Relaxed structures from a DFT study of interstitial H in amorphous In-Ga-Zn oxide (In:Ga:Zn = 1:4:1)

They can include metastable forms and reference structures, such as a clean host or a free molecule. Learned potentials proposed many of the starting structures, and made any amorphous part.

A periodic cell (Ga48HIn12O102Zn12, charge -1), relaxed in r2SCAN:
175
Lattice="13.0809 0 0 0 13.0809 0 0 0 13.0809" pbc="T T T"
O 5.489 1.408 0.035
O 4.373 8.449 0.123
Ga 1.235 11.022 0.225
O 9.155 1.893 0.464
O 2.115 12.631 0.596
O 12.721 1.835 0.653
O 9.306 8.596 0.67
O 1.426 7.172 0.761
O 3.428 3.732 1.005
Ga 4.991 4.71 1.039
O 4.685 11.293 1.202
O 7.935 12.812 1.195
O 9.296 5.071 1.393
O 12.481 5.734 1.394
Zn 6.593 11.387 1.392
In 6.826 1.714 1.547
O 6.509 3.863 1.485
O 11.863 8.433 1.473
Ga 11.307 12.109 1.465
O 12.978 11.485 1.562
Ga 4.971 7.957 1.747
O 1.915 9.949 1.673
O 6.789 8.191 1.819
O 4.55 6.18 2.135
Ga 9.901 1.998 2.18
Ga 10.973 5.06 2.172
Ga 0.292 7.268 2.229
Ga 10.253 9.067 2.197
Ga 12.883 2.335 2.382
Ga 3.511 10.529 2.365
O 10.31 10.857 2.418
Ga 1.908 13.064 2.352
O 10.591 0.367 2.505
O 3.298 1.253 2.452
O 11.226 3.224 2.529
Ga 2.867 3.014 2.585
Zn 7.869 4.45 2.69
Zn 8.926 12.17 2.824
O 1.123 3.481 2.866
O 8.339 2.469 2.993
Zn 0.336 10.168 2.953
O 4.316 9.042 3.144
O 0.44 0.73 3.198
O 6.087 0.829 3.281
O 7.252 10.735 3.258
Ga 7.442 8.869 3.377
O 1.687 6.316 3.508
O 3.063 11.991 3.455
Ga 3.468 5.796 3.605
O 9.223 8.458 3.58
O 0.147 8.375 3.718
Ga 4.418 0.257 3.793
O 11 5.822 3.85
O 3.617 3.969 3.987
O 7.905 5.618 4.152
Zn 0.978 4.607 4.509
Zn 9.416 6.784 4.524
Zn 7.366 1.722 4.586
O 0.092 11.244 4.607
O 8.475 12.731 4.649
Ga 0.005 -0.001 4.86
O 6.267 3.343 4.971
O 6.62 8.529 5.008
Ga 7.097 11.486 4.97
O 4.221 6.601 5.054
Ga 1.108 7.562 5.104
O 12.625 3.517 5.205
H 9.906 3.627 5.239
In 4.488 8.701 5.226
O 5.43 12.164 5.245
O 3.941 1.266 5.274
Ga 11.116 4.564 5.256
O 11.483 0.725 5.464
Ga 4.593 2.951 5.614
Ga 7.232 4.769 5.602
O 2.465 8.711 5.706
Ga 9.733 0.411 5.792
O 1.067 5.931 5.992
O 1.067 0.818 6.141
O 8.634 1.834 6.126
Ga 0.287 10.309 6.175
O 9.05 7.39 6.364
O 7.835 10.512 6.416
Ga 7.674 8.625 6.561
Ga 4.912 0.207 6.662
O 11.447 5.742 6.697
Ga 4.343 5.825 6.712
O 0.176 8.515 6.673
O 3.651 4.109 6.755
O 6.144 5.663 6.792
In 12.588 2.202 6.855
O 8.492 4.617 6.951
O 4.753 9.743 7.045
O 1.585 11.218 7.085
O 11.867 10.656 7.231
O 5.391 1.901 7.257
O 9.726 12.593 7.425
Ga 9.128 2.985 7.502
Ga 0.111 5.595 7.582
Zn 2.093 8.209 7.648
Ga 3.321 10.752 7.636
Ga 10.251 6.737 7.682
O 3.63 12.544 7.7
Ga 1.661 13.027 7.744
O 0.519 3.808 7.918
Ga 8.18 11.661 7.861
O 3.915 7.011 8.023
O 6.738 12.782 7.963
O 10.83 2.607 8.126
Ga 11.407 12.122 8.101
O 12.582 0.47 8.191
O 7.025 8.05 8.19
In 2.494 3.417 8.335
Zn 12.144 9.049 8.297
In 7.472 5.943 8.39
Ga 6.611 1.454 8.556
O 10.38 8.383 8.576
O 1.513 6.599 8.655
O 2.133 1.484 8.768
O 8.005 2.591 8.89
In 5.102 8.67 8.924
O 2.828 9.579 9.004
O 9.444 5.833 9.088
O 12.2 6.271 9.124
O 8.607 10.65 9.31
O 1.596 12.209 9.719
In 11.336 1.304 9.777
Ga 3.148 6.348 9.752
O 0.288 9.059 9.789
O 3.207 4.486 9.938
O 11.103 12.202 9.917
O 6.498 5.199 10.015
Ga 9.425 9.065 9.956
Ga 0.452 7.24 10.151
O 5.941 1.831 10.263
O 5.412 10.15 10.312
Ga 1.512 10.422 10.329
Ga 1.698 0.832 10.465
Zn 7.084 3.426 10.455
In 10.913 5.463 10.529
O 4.628 7.294 10.503
O 0.032 1.645 10.838
In 7.268 10.72 10.916
O 9.784 1.298 11.148
O 8.051 8.702 11.106
O 1.994 6.859 11.196
O 10.754 9.554 11.206
Ga 5.784 6.197 11.37
Ga 11.461 11.255 11.419
Ga 5.921 0.533 11.543
O 7.581 12.72 11.5
O 4.555 12.419 11.634
O 2.719 1.699 11.725
O 11.318 3.703 11.665
O 12.466 6.76 11.703
O 8.376 4.039 11.799
O 0.135 11.019 11.804
In 3.102 3.719 11.934
O 9.862 6.463 11.981
O 2.439 10.053 11.961
Ga 9.72 2.854 12.072
Ga 12.937 2.802 12.252
O 1.036 4.233 12.281
O 4.768 4.996 12.316
In 4.556 10.409 12.267
Ga 9.001 0.137 12.621
Zn 2.587 8.104 12.602
In 11.036 8.053 12.646
O 7.036 6.655 12.704
Ga 8.544 5.562 12.846
O 10.538 12.137 12.822
Ga 0.537 5.883 12.896
O 6.78 10.163 12.92
Zn 3.688 0.477 13.036
Ga 7.618 8.487 13.028

A periodic cell (Ga48HIn12O102Zn12, charge -1), relaxed in HSE06:
175
Lattice="13.0809 0 0 0 13.0809 0 0 0 13.0809" pbc="T T T"
O 5.492 1.374 0.041
O 4.35 8.454 0.129
Ga 1.231 11.054 0.227
O 9.183 1.88 0.447
O 12.709 1.864 0.629
O 2.113 12.657 0.622
O 9.294 8.577 0.66
O 1.399 7.175 0.768
O 3.414 3.722 1.008
Ga 4.971 4.702 1.048
O 4.689 11.276 1.181
O 7.926 12.822 1.189
O 9.296 5.072 1.391
O 12.473 5.719 1.41
Zn 6.597 11.378 1.373
O 6.473 3.842 1.511
O 11.83 8.4 1.473
O 12.94 11.44 1.527
Ga 11.285 12.086 1.45
In 6.798 1.703 1.562
Ga 4.958 7.957 1.744
O 1.921 9.987 1.677
O 6.772 8.188 1.813
O 4.533 6.182 2.134
Ga 9.901 1.981 2.165
Ga 10.967 5.04 2.185
Ga 0.272 7.261 2.235
Ga 10.232 9.052 2.187
Ga 1.958 0.009 2.378
Ga 12.885 2.325 2.36
Ga 3.524 10.537 2.359
O 10.281 10.841 2.393
O 10.589 0.352 2.488
O 3.315 1.281 2.516
O 11.223 3.205 2.529
Ga 2.863 3.034 2.607
Zn 7.866 4.441 2.677
Zn 8.92 12.169 2.816
O 1.111 3.464 2.873
Zn 0.343 10.176 2.95
O 8.337 2.457 2.967
O 4.315 9.046 3.143
O 0.447 0.718 3.179
O 6.095 0.828 3.299
O 7.244 10.73 3.255
Ga 7.423 8.868 3.369
O 1.68 6.318 3.517
O 3.104 12.001 3.454
Ga 3.462 5.807 3.614
O 9.199 8.449 3.563
O 0.146 8.376 3.71
Ga 4.436 0.269 3.833
O 10.979 5.803 3.858
O 3.583 3.994 4.006
O 7.897 5.596 4.154
Zn 0.989 4.598 4.521
Zn 9.396 6.783 4.517
Zn 7.379 1.74 4.581
O 0.104 11.255 4.605
O 8.493 12.71 4.65
Ga 0.005 0.007 4.85
O 6.261 3.339 5.001
O 6.606 8.535 5.003
Ga 7.111 11.48 4.965
O 4.219 6.605 5.064
Ga 1.103 7.565 5.098
O 12.625 3.53 5.234
In 4.478 8.697 5.22
O 3.964 1.255 5.323
H 9.914 3.632 5.285
Ga 11.125 4.578 5.282
O 5.459 12.169 5.263
O 11.488 0.722 5.459
Ga 7.225 4.771 5.61
Ga 4.623 2.922 5.7
O 2.467 8.7 5.697
Ga 9.742 0.402 5.784
O 1.051 5.945 5.997
O 1.057 0.816 6.142
O 8.653 1.83 6.112
Ga 0.308 10.326 6.171
O 9.043 7.404 6.361
O 7.829 10.502 6.417
Ga 7.655 8.62 6.556
Ga 4.957 0.186 6.696
Ga 4.342 5.824 6.717
O 11.443 5.767 6.713
O 0.186 8.538 6.663
O 3.664 4.104 6.791
O 6.139 5.656 6.801
In 12.589 2.203 6.86
O 8.476 4.615 6.961
O 4.742 9.718 7.047
O 1.625 11.233 7.049
O 11.907 10.682 7.241
O 5.415 1.888 7.285
O 9.73 12.573 7.407
Ga 9.135 2.987 7.486
Ga 0.107 5.606 7.59
Zn 2.096 8.207 7.642
Ga 3.333 10.747 7.644
Ga 10.236 6.76 7.678
O 3.659 12.535 7.717
Ga 1.709 13.033 7.72
O 0.517 3.819 7.916
Ga 8.188 11.65 7.853
O 3.905 7.003 8.029
O 6.753 12.78 7.96
O 10.83 2.613 8.118
Ga 11.413 12.139 8.097
O 12.561 0.496 8.192
O 7.006 8.034 8.176
Zn 12.158 9.061 8.285
In 2.475 3.439 8.351
In 7.466 5.94 8.393
Ga 6.638 1.442 8.575
O 10.394 8.395 8.58
O 2.141 1.498 8.743
O 1.506 6.609 8.66
O 8.024 2.583 8.88
In 5.097 8.651 8.922
O 2.82 9.587 9.002
O 9.438 5.858 9.084
O 12.209 6.268 9.144
O 8.598 10.651 9.31
O 1.6 12.224 9.694
In 11.327 1.314 9.766
Ga 3.135 6.354 9.76
O 0.288 9.07 9.795
O 11.107 12.209 9.909
O 3.18 4.493 9.955
O 6.513 5.186 10.016
Ga 9.448 9.09 9.959
Ga 0.45 7.254 10.159
O 5.984 1.809 10.279
O 5.416 10.115 10.317
Ga 1.509 10.44 10.328
Ga 1.68 0.85 10.43
Zn 7.112 3.418 10.449
In 10.907 5.475 10.516
O 4.64 7.267 10.491
O 0.025 1.669 10.813
In 7.262 10.7 10.911
O 9.783 1.302 11.131
O 8.078 8.713 11.102
O 1.99 6.883 11.194
O 10.77 9.564 11.218
Ga 5.781 6.168 11.368
Ga 11.473 11.269 11.412
O 7.589 12.691 11.505
Ga 5.94 0.512 11.553
O 11.311 3.713 11.637
O 4.574 12.4 11.62
O 2.711 1.709 11.691
O 12.463 6.774 11.713
O 8.383 4.031 11.815
O 0.151 11.066 11.787
In 3.084 3.722 11.945
O 9.872 6.456 11.976
O 2.433 10.075 11.962
Ga 9.73 2.85 12.063
Ga 12.929 2.821 12.228
O 1.029 4.247 12.287
O 4.761 4.98 12.324
In 4.551 10.395 12.259
Ga 9.003 0.137 12.614
Zn 2.559 8.123 12.616
In 11.024 8.053 12.643
O 7.045 6.648 12.683
Ga 8.555 5.562 12.84
O 10.532 12.138 12.807
Ga 0.513 5.887 12.908
O 6.774 10.146 12.905
Zn 3.674 0.464 12.978
Ga 7.614 8.478 13.015

A periodic cell (Ga48HIn12O102Zn12, charge -1), relaxed in r2SCAN:
175
Lattice="13.0809 0 0 0 13.0809 0 0 0 13.0809" pbc="T T T"
O 4.392 8.419 0.078
Ga 1.322 11.001 0.205
O 2.112 12.665 0.378
O 8.986 1.896 0.589
O 9.335 8.511 0.617
O 1.436 7.165 0.715
O 3.424 3.66 1.048
Ga 4.944 4.685 1.081
O 4.619 11.328 1.127
O 0.225 1.832 1.193
O 7.915 12.755 1.232
O 9.292 5.127 1.283
O 6.506 3.858 1.387
O 11.901 8.45 1.386
Zn 6.524 11.392 1.377
O 12.515 5.768 1.497
Ga 11.35 12.139 1.547
In 6.794 1.724 1.554
Ga 4.943 7.93 1.721
O 1.896 9.98 1.682
O 0.049 11.831 1.68
O 6.771 8.162 1.769
Ga 1.296 0.383 1.85
Ga 10.951 5.038 2.082
Ga 10.284 9.035 2.128
O 4.54 6.165 2.157
Ga 0.346 7.382 2.19
Ga 9.799 1.966 2.276
O 2.987 1.182 2.439
O 11.152 3.203 2.426
Ga 3.515 10.592 2.401
O 10.409 10.815 2.417
O 10.543 0.36 2.552
Ga 2.807 2.99 2.63
Zn 7.841 4.521 2.561
Zn 8.922 12.037 2.782
Ga 12.779 2.503 2.997
O 8.272 2.533 3.07
O 1.137 3.627 3.088
O 4.303 9.022 3.097
Zn 0.509 10.338 3.063
O 5.9 0.869 3.238
O 7.191 10.705 3.214
Ga 7.409 8.853 3.317
O 0.382 0.852 3.486
O 1.784 6.452 3.539
O 9.21 8.511 3.516
Ga 4.192 0.257 3.735
Ga 3.511 5.775 3.672
O 0.157 8.464 3.686
O 3.164 11.828 3.654
O 10.748 5.727 3.793
O 3.705 3.935 3.964
O 7.676 5.763 3.965
Zn 9.248 6.819 4.409
Zn 7.249 1.639 4.559
Zn 0.876 4.714 4.601
O 8.483 12.594 4.579
O 0.052 11.231 4.721
O 6.28 3.327 4.955
O 12.287 3.473 4.955
O 6.613 8.538 4.968
Ga 7.072 11.426 4.953
Ga 0.034 13.045 5.028
O 4.371 6.547 5.101
Ga 1.127 7.626 5.052
In 4.485 8.686 5.179
O 3.89 1.251 5.29
Ga 10.906 4.672 5.299
O 5.494 12.18 5.312
Ga 7.358 4.72 5.419
O 11.437 0.623 5.505
Ga 4.593 2.933 5.574
Ga 9.687 0.263 5.746
O 2.494 8.676 5.738
O 8.558 1.67 6.048
O 9.145 4.375 5.954
O 0.989 6 5.959
O 8.997 7.367 6.296
Ga 0.299 10.358 6.31
O 0.9 0.828 6.416
O 7.825 10.478 6.417
Ga 7.65 8.621 6.524
O 11.47 5.834 6.64
Ga 4.964 0.217 6.665
Ga 4.566 5.735 6.735
O 0.171 8.563 6.722
O 3.694 4.102 6.758
O 6.408 5.433 6.847
In 12.274 2.255 6.85
O 4.784 9.71 7.02
O 1.695 11.275 7.048
O 5.409 1.926 7.214
Ga 9.431 2.907 7.168
O 9.68 12.503 7.407
O 12.022 10.798 7.499
Ga 0.095 5.648 7.576
Ga 10.238 6.801 7.6
Zn 2.082 8.193 7.642
Ga 3.392 10.754 7.598
O 0.483 3.821 7.69
O 3.714 12.559 7.78
Ga 1.818 13.044 7.825
Ga 8.126 11.628 7.862
O 4.029 6.907 8.017
O 6.779 12.844 7.958
O 6.993 8.068 8.159
Ga 11.307 12.245 8.246
In 2.426 3.4 8.274
O 12.145 0.797 8.381
Ga 6.795 1.579 8.364
Zn 12.125 9.066 8.385
O 8.081 2.916 8.479
In 7.434 6.052 8.527
O 10.333 8.401 8.544
O 1.539 6.566 8.614
H 10.94 3.365 8.842
O 9.419 5.69 8.823
O 2.058 1.502 8.899
In 5.067 8.651 8.915
O 2.841 9.57 8.961
O 12.181 6.315 9.1
O 8.594 10.645 9.317
Ga 3.186 6.282 9.711
O 11.199 3.364 9.788
O 0.317 9.003 9.832
O 1.557 12.201 9.757
O 3.172 4.428 9.904
Ga 9.399 9.062 9.96
O 6.568 5.157 10.111
O 11.109 12.193 10.078
O 6.31 1.841 10.164
Ga 0.472 7.171 10.16
In 11.498 1.247 10.268
Zn 7.428 3.424 10.323
O 5.413 10.122 10.283
Ga 1.531 10.377 10.312
In 10.89 5.31 10.439
O 4.656 7.246 10.481
Ga 1.792 0.785 10.618
In 7.25 10.724 10.918
O 2.04 6.821 11.137
O 8.013 8.688 11.085
O 10.749 9.507 11.191
O 0.168 1.447 11.343
Ga 6.01 0.568 11.441
O 9.788 1.312 11.373
Ga 5.767 6.164 11.416
Ga 11.448 11.181 11.528
O 7.638 12.682 11.514
O 4.678 12.407 11.554
O 2.953 1.669 11.709
O 8.651 4.073 11.677
O 9.861 6.51 11.737
O 12.495 6.617 11.702
In 3.134 3.692 11.936
O 2.471 10.028 11.926
O 0.105 10.883 11.914
In 4.572 10.394 12.229
Ga 9.837 2.864 12.339
O 1.113 4.172 12.415
O 4.686 5.048 12.369
O 11.466 3.634 12.519
Zn 2.631 8.033 12.535
In 11.087 7.978 12.577
Ga 8.975 0.113 12.706
Ga 13.073 2.714 12.695
Ga 8.605 5.609 12.715
O 7.067 6.635 12.679
O 6.776 10.149 12.921
O 10.572 12.14 12.914
Ga 0.516 5.801 12.974
Ga 7.613 8.474 13.02
Zn 3.828 0.377 13.066
O 5.562 1.379 13.05

A periodic cell (Ga48HIn12O102Zn12, charge -1), relaxed in HSE06:
175
Lattice="13.0809 0 0 0 13.0809 0 0 0 13.0809" pbc="T T T"
O 4.377 8.412 0.082
Ga 1.338 11.02 0.203
O 2.131 12.674 0.396
O 8.991 1.88 0.584
O 9.331 8.499 0.607
O 1.416 7.154 0.723
O 3.414 3.649 1.052
Ga 4.929 4.672 1.088
O 4.633 11.294 1.115
O 0.241 1.832 1.186
O 7.922 12.745 1.228
O 9.287 5.122 1.294
O 6.482 3.842 1.407
O 11.88 8.43 1.38
Zn 6.536 11.375 1.363
O 12.497 5.762 1.507
Ga 11.359 12.135 1.54
In 6.792 1.716 1.553
Ga 4.936 7.921 1.719
O 1.904 10.001 1.68
O 0.056 11.841 1.672
O 6.761 8.155 1.763
Ga 1.306 0.39 1.856
Ga 10.94 5.025 2.1
Ga 10.272 9.03 2.115
O 4.529 6.157 2.158
Ga 0.32 7.379 2.184
Ga 9.799 1.956 2.267
O 11.149 3.192 2.444
Ga 3.531 10.589 2.396
O 10.418 10.806 2.396
O 10.545 0.354 2.535
O 2.972 1.191 2.478
Ga 2.799 2.996 2.643
Zn 7.829 4.511 2.564
Zn 8.934 12.029 2.776
Ga 12.785 2.499 2.971
O 8.271 2.521 3.053
O 1.129 3.623 3.097
O 4.301 9.011 3.095
Zn 0.515 10.345 3.062
O 5.9 0.883 3.235
O 7.193 10.7 3.213
Ga 7.395 8.852 3.309
O 0.368 0.853 3.479
O 9.194 8.506 3.494
O 1.783 6.436 3.555
Ga 4.2 0.268 3.742
Ga 3.509 5.772 3.68
O 0.167 8.461 3.674
O 3.212 11.821 3.653
O 10.734 5.716 3.808
O 3.696 3.936 3.975
O 7.673 5.751 3.975
Zn 9.238 6.824 4.401
Zn 7.245 1.663 4.555
Zn 0.85 4.719 4.607
O 8.515 12.561 4.58
O 0.06 11.247 4.719
Ga 7.088 11.425 4.947
O 6.274 3.34 4.974
O 12.279 3.495 4.98
Ga 1.129 7.625 5.042
O 6.599 8.544 4.959
Ga 0.025 13.06 5.026
O 4.369 6.541 5.109
In 4.477 8.673 5.172
O 3.904 1.251 5.301
Ga 10.897 4.682 5.325
O 5.529 12.2 5.318
Ga 7.353 4.728 5.436
O 11.435 0.631 5.507
Ga 4.595 2.931 5.592
Ga 9.693 0.255 5.743
O 2.497 8.662 5.728
O 8.566 1.661 6.031
O 9.135 4.375 5.968
O 0.957 6.016 5.963
O 8.985 7.397 6.287
Ga 0.307 10.381 6.306
O 0.883 0.827 6.424
O 7.815 10.476 6.42
Ga 7.623 8.627 6.518
Ga 4.982 0.217 6.669
Ga 4.561 5.733 6.743
O 11.449 5.853 6.66
O 0.178 8.592 6.714
In 12.26 2.268 6.85
O 3.699 4.096 6.78
O 6.403 5.439 6.862
O 4.769 9.691 7.011
O 1.716 11.286 7.026
O 5.43 1.917 7.218
Ga 9.428 2.895 7.159
O 9.687 12.487 7.398
O 12.049 10.831 7.506
Ga 0.084 5.66 7.584
Ga 10.212 6.836 7.585
Zn 2.075 8.197 7.636
Ga 3.398 10.755 7.588
O 0.475 3.835 7.698
O 3.727 12.555 7.769
Ga 1.841 13.05 7.806
Ga 8.133 11.624 7.859
O 4.017 6.902 8.02
O 6.792 12.838 7.967
O 6.964 8.067 8.146
Ga 11.31 12.264 8.248
In 2.408 3.418 8.281
O 12.107 0.83 8.386
Ga 6.801 1.566 8.376
Zn 12.143 9.087 8.371
O 8.101 2.882 8.484
In 7.407 6.074 8.539
O 10.352 8.417 8.547
O 1.53 6.578 8.617
O 9.392 5.745 8.821
O 2.071 1.513 8.875
H 10.949 3.374 8.862
In 5.047 8.646 8.913
O 2.843 9.581 8.952
O 12.19 6.321 9.116
O 8.59 10.649 9.32
Ga 3.175 6.287 9.714
O 1.571 12.213 9.743
O 11.17 3.385 9.811
O 0.326 9.018 9.832
O 3.144 4.434 9.913
Ga 9.425 9.09 9.961
O 6.577 5.149 10.111
O 11.132 12.2 10.078
O 6.329 1.821 10.172
Ga 0.474 7.187 10.168
In 11.493 1.256 10.274
Zn 7.436 3.416 10.316
O 5.42 10.085 10.296
Ga 1.539 10.392 10.31
In 10.866 5.341 10.397
O 4.67 7.219 10.464
Ga 1.788 0.804 10.588
In 7.247 10.703 10.914
O 2.042 6.843 11.131
O 8.047 8.691 11.08
O 10.766 9.514 11.204
O 0.17 1.464 11.322
Ga 6.038 0.547 11.443
O 9.794 1.303 11.375
Ga 5.763 6.139 11.417
Ga 11.467 11.19 11.527
O 4.707 12.387 11.546
O 7.653 12.65 11.52
O 2.949 1.68 11.683
O 8.637 4.055 11.699
O 12.498 6.638 11.71
O 9.878 6.48 11.755
In 3.117 3.696 11.94
O 2.477 10.041 11.924
O 0.124 10.911 11.91
In 4.575 10.377 12.23
Ga 9.836 2.853 12.337
O 1.106 4.177 12.426
O 4.685 5.026 12.373
O 11.464 3.599 12.551
Zn 2.609 8.04 12.553
In 11.076 7.973 12.573
Ga 8.983 0.1 12.709
Ga 13.076 2.71 12.691
Ga 8.609 5.593 12.722
O 7.077 6.627 12.659
O 6.778 10.127 12.906
O 10.585 12.138 12.911
Zn 3.833 0.375 13.014
O 5.584 1.352 13.048
Ga 0.489 5.798 12.983
Ga 7.616 8.461 13.008

A periodic cell (Ga48HIn12O102Zn12, charge -1), relaxed in r2SCAN:
175
Lattice="13.0809 0 0 0 13.0809 0 0 0 13.0809" pbc="T T T"
Ga 0.579 5.819 0.012
O 4.388 8.453 0.1
Ga 1.26 10.982 0.199
O 9.044 1.924 0.449
O 2.17 12.576 0.476
O 9.305 8.584 0.614
O 1.515 7.141 0.841
O 0.162 1.726 0.889
O 3.289 3.851 1.028
Ga 4.896 4.764 1.077
O 4.651 11.289 1.168
O 7.926 12.812 1.163
Zn 6.55 11.434 1.347
O 9.298 5.21 1.368
O 11.884 8.467 1.421
In 6.835 1.79 1.456
O 6.415 3.907 1.498
Ga 11.379 12.173 1.471
O 12.526 5.755 1.579
O 0.015 11.642 1.63
O 1.88 9.911 1.664
Ga 4.923 7.993 1.756
O 6.747 8.228 1.781
Ga 9.836 2.018 2.132
Ga 10.266 9.106 2.121
Ga 1.733 0.041 2.164
Ga 10.949 5.045 2.191
O 4.51 6.231 2.188
O 3.175 1.306 2.331
Ga 0.325 7.354 2.25
O 11.21 3.207 2.446
Ga 3.465 10.574 2.35
O 10.391 10.887 2.376
O 10.611 0.429 2.465
Ga 12.842 2.313 2.561
Ga 2.779 3.063 2.598
Zn 7.825 4.561 2.594
Zn 8.93 12.123 2.722
O 8.315 2.565 2.968
Zn 0.363 10.207 2.984
O 1.06 3.486 3.107
O 4.262 9.082 3.145
O 6.01 0.881 3.164
O 7.173 10.777 3.196
O 0.444 0.735 3.31
Ga 7.393 8.933 3.32
O 2.964 12.066 3.35
O 9.188 8.573 3.487
Ga 4.309 0.336 3.647
O 1.725 6.363 3.619
Ga 3.489 5.81 3.708
O 0.105 8.401 3.746
O 3.696 3.968 3.941
O 10.772 5.732 3.917
O 7.76 5.773 4.041
Zn 9.293 6.916 4.419
Zn 7.299 1.698 4.468
O 8.518 12.621 4.535
Zn 0.723 4.626 4.592
O 0.068 11.18 4.665
Ga 7.042 11.529 4.916
Ga 0.065 13.005 4.907
O 6.315 3.355 4.975
O 6.583 8.601 4.956
O 4.401 6.549 5.122
Ga 1.059 7.542 5.127
O 3.881 1.339 5.161
O 12.198 3.535 5.229
In 4.463 8.682 5.218
O 5.392 12.246 5.184
O 11.506 0.61 5.442
Ga 4.589 3.01 5.513
Ga 7.357 4.77 5.485
Ga 10.88 4.75 5.482
Ga 9.752 0.268 5.696
O 2.459 8.613 5.73
O 8.55 1.634 5.974
O 0.799 5.911 5.993
O 9.129 4.332 6.106
O 1.076 0.829 6.168
O 9.096 7.644 6.224
Ga 0.201 10.282 6.255
O 7.752 10.596 6.397
Ga 4.758 0.27 6.547
Ga 7.617 8.723 6.51
O 3.724 4.148 6.745
O 0.157 8.492 6.712
In 12.554 2.146 6.791
Ga 4.624 5.776 6.783
O 6.44 5.463 6.918
O 11.314 5.822 6.941
O 4.683 9.78 7.006
O 1.504 11.228 7.125
O 5.328 1.896 7.194
Ga 9.113 2.823 7.224
O 11.816 10.587 7.359
O 9.751 12.54 7.371
Zn 2.092 8.202 7.648
Ga 3.263 10.784 7.606
Ga 0.046 5.578 7.69
Ga 9.897 6.751 7.685
O 3.558 12.58 7.657
O 0.517 3.769 7.815
Ga 1.572 13.04 7.824
O 10.737 2.316 7.865
Ga 8.18 11.695 7.857
O 4.02 6.955 8.025
O 6.924 8.138 8.104
Ga 11.398 12.123 8.141
O 6.81 12.848 8.069
O 12.62 0.443 8.229
In 2.507 3.412 8.275
Zn 12.11 8.927 8.343
Ga 6.613 1.545 8.453
O 7.902 2.914 8.589
In 7.62 6.119 8.574
O 1.542 6.603 8.623
O 2.086 1.511 8.82
O 10.406 8.176 8.766
In 5.052 8.72 8.904
O 2.802 9.593 8.983
O 8.617 10.627 9.272
O 12.329 6.07 9.37
H 9.746 3.618 9.471
Ga 3.201 6.329 9.715
In 11.298 1.383 9.768
O 0.283 8.998 9.833
O 1.568 12.223 9.778
O 3.213 4.468 9.901
O 11.072 12.258 9.941
O 6.486 5.296 10.046
Ga 9.418 9.082 9.986
O 10.442 3.548 10.136
O 6.072 1.885 10.204
Ga 0.527 7.196 10.217
O 5.384 10.19 10.287
Ga 1.485 10.407 10.33
Zn 7.072 3.517 10.444
Ga 1.634 0.87 10.515
O 4.616 7.347 10.508
In 11.32 5.249 10.938
In 7.248 10.745 10.867
O 13.037 1.673 10.954
O 8.009 8.706 11.08
O 9.802 1.26 11.222
O 2.063 6.802 11.193
O 10.734 9.608 11.212
Ga 5.749 6.264 11.421
Ga 11.449 11.306 11.432
Ga 5.954 0.566 11.474
O 7.59 12.721 11.475
O 4.585 12.457 11.594
O 2.692 1.748 11.736
O 9.879 6.46 11.782
O 0.105 10.973 11.832
In 3.063 3.771 11.925
O 8.295 4.022 11.88
O 12.569 6.777 11.89
O 2.433 10.013 11.94
Ga 9.741 2.894 12.035
In 4.541 10.437 12.239
O 0.995 4.234 12.299
O 4.713 5.058 12.343
Ga 12.986 2.705 12.495
O 11.38 3.714 12.493
Ga 8.998 0.154 12.613
Zn 2.62 8.056 12.583
In 11.027 8.068 12.59
O 7.058 6.688 12.695
Ga 8.578 5.61 12.771
O 6.77 10.201 12.881
O 10.574 12.177 12.854
Zn 3.707 0.519 12.99
O 5.497 1.471 13.029
Ga 7.584 8.523 13.018
